Relaxed structures from a DFT study of Ca on Ga's site in GaN (P63mc)

They can include metastable forms, forms that only their symmetry keeps from distorting, and reference structures, such as a clean host or a free molecule. Many lattices were held, and may come from another functional. Learned potentials proposed many of the starting structures, and made any amorphous part.

A supercell with the defect (1 Ca, 77 Ga and 78 N atoms, charge -1), relaxed in r2SCAN:
156
Lattice="11.1438 -2.7574 5.1846 -1.592 -8.2721 10.3692 6.3679 -5.5148 -10.3692" pbc="T T T"
N 7.962 -6.435 -8.417
Ga 6.371 -7.357 -7.778
N 6.36 -7.361 -5.825
N 9.516 -7.405 -5.824
N 12.732 -7.345 -5.824
N 4.756 -4.602 -5.826
Ga 6.367 -9.197 -5.187
Ga 11.098 -6.461 -5.195
Ga 4.775 -6.436 -5.184
Ga 7.952 -6.436 -5.193
N 6.375 -9.191 -3.237
N 9.555 -9.198 -3.229
N 12.733 -9.188 -3.23
N 15.924 -9.198 -3.232
N 4.781 -6.432 -3.231
N 7.958 -6.433 -3.236
N 11.136 -6.436 -3.234
N 3.187 -3.676 -3.224
N 6.361 -3.676 -3.231
Ga 4.783 -10.106 -2.587
Ga 7.961 -10.11 -2.593
Ga 11.147 -10.111 -2.586
Ga 14.328 -10.105 -2.597
Ga 6.37 -7.354 -2.595
Ga 9.55 -7.354 -2.597
Ga 15.916 -7.355 -2.596
Ga 12.732 -7.343 -2.6
Ga 4.775 -4.595 -2.587
Ga 7.956 -4.594 -2.594
N 14.331 -10.107 -0.65
N 6.376 -12.873 -0.648
N 4.845 -10.112 -0.638
N 7.978 -10.108 -0.649
N 11.153 -10.112 -0.632
N 3.188 -7.355 -0.638
N 9.548 -7.351 -0.644
N 6.374 -7.349 -0.64
N 12.729 -7.345 -0.645
N 4.783 -4.594 -0.635
N 7.957 -4.593 -0.64
N 11.12 -4.61 -0.6
N 3.196 -1.822 -0.648
Ga 4.784 -11.952 -0.008
Ga 7.957 -11.944 -0.013
Ga 11.15 -11.944 0.037
Ga 14.335 -11.943 -0.013
Ga 3.237 -9.214 -0.007
Ga 6.4 -9.187 0.006
Ga 9.556 -9.187 -0.009
Ga 12.746 -9.182 -0.011
Ga 4.776 -6.435 0.001
Ga 7.96 -6.43 0
Ga 11.137 -6.442 0.013
Ga 14.321 -6.439 0.011
Ga 3.203 -3.652 0.003
Ga 6.371 -3.676 0.003
Ga 9.545 -3.676 0.012
Ga 1.599 -0.918 -0.003
N 9.551 -14.728 1.927
N 4.769 -11.947 1.948
N 7.937 -11.938 1.926
N 14.353 -11.937 1.926
N 9.535 -9.177 1.929
N 12.759 -9.177 1.927
N 11.146 -11.947 2.005
N 3.189 -9.194 1.955
N 6.372 -9.187 1.959
N 1.592 -6.433 1.956
N 4.774 -6.435 1.955
N 7.955 -6.428 1.952
N 11.144 -6.443 1.964
N 3.185 -3.678 1.954
N 6.365 -3.678 1.955
N 9.549 -3.682 1.962
Ga 6.36 -12.866 2.592
Ga 9.506 -12.892 2.575
Ga 12.785 -12.893 2.576
Ga 4.778 -10.109 2.593
Ga 7.965 -10.112 2.592
Ga 11.146 -10.056 2.576
Ga 14.329 -10.111 2.59
Ga 3.178 -7.358 2.589
Ga 6.367 -7.351 2.593
Ga 12.742 -7.352 2.603
Ga 9.545 -7.349 2.601
Ga 1.593 -4.599 2.593
Ga 4.774 -4.597 2.592
Ga 7.956 -4.593 2.598
Ga 11.148 -4.598 2.589
Ga 3.184 -1.842 2.596
Ga 6.367 -1.834 2.589
N 14.362 -15.676 4.548
N 9.309 -13.003 4.453
N 12.981 -13.006 4.455
N 6.301 -12.872 4.542
N 4.776 -10.108 4.549
N 7.961 -10.111 4.547
N 11.146 -9.832 4.455
N 3.181 -7.353 4.548
N 6.362 -7.352 4.547
N 9.52 -7.297 4.549
N 12.771 -7.304 4.549
N 1.584 -4.611 4.546
N 4.775 -4.601 4.547
N 11.159 -4.604 4.543
N 1.614 -10.121 4.586
N 7.948 -4.582 4.55
Ca 11.146 -11.95 5.128
Ga 12.779 -14.736 5.176
Ga 7.907 -11.971 5.174
Ga 4.743 -11.948 5.184
Ga 3.191 -9.187 5.197
Ga 6.372 -9.192 5.184
Ga 9.547 -9.141 5.175
Ga 12.746 -9.143 5.178
Ga 1.59 -6.439 5.198
Ga 4.772 -6.437 5.185
Ga 7.939 -6.413 5.191
Ga 11.151 -6.438 5.179
Ga 3.173 -3.702 5.187
Ga 6.359 -3.664 5.185
Ga 9.566 -3.701 5.185
N 12.737 -14.709 7.137
N 7.951 -11.952 7.137
N 3.191 -9.183 7.148
N 6.37 -9.189 7.139
N 9.551 -9.187 7.137
N 1.598 -6.436 7.15
N 4.778 -6.432 7.139
N 7.953 -6.43 7.144
N 11.146 -6.437 7.135
N 11.141 -11.951 7.371
Ga 9.544 -12.871 7.812
Ga 12.74 -12.87 7.812
Ga 1.592 -10.105 7.769
Ga 4.779 -10.111 7.774
Ga 7.966 -10.114 7.769
Ga 11.142 -10.107 7.812
Ga -0.002 -7.358 7.769
Ga 6.366 -7.352 7.784
Ga 9.551 -7.352 7.772
Ga 3.191 -7.347 7.79
N 4.781 -10.114 9.721
N 7.965 -10.114 9.725
N 6.367 -7.351 9.738
N 9.552 -7.354 9.724
N 3.197 -7.344 9.741
N 11.139 -10.091 9.771
Ga 11.14 -11.953 10.343
Ga 3.193 -9.19 10.359
Ga 6.372 -9.199 10.359
Ga 9.545 -9.186 10.381
N 11.143 -11.951 12.313
N 6.371 -9.215 12.297
N 9.546 -9.188 12.332
Ga 7.959 -10.116 12.971
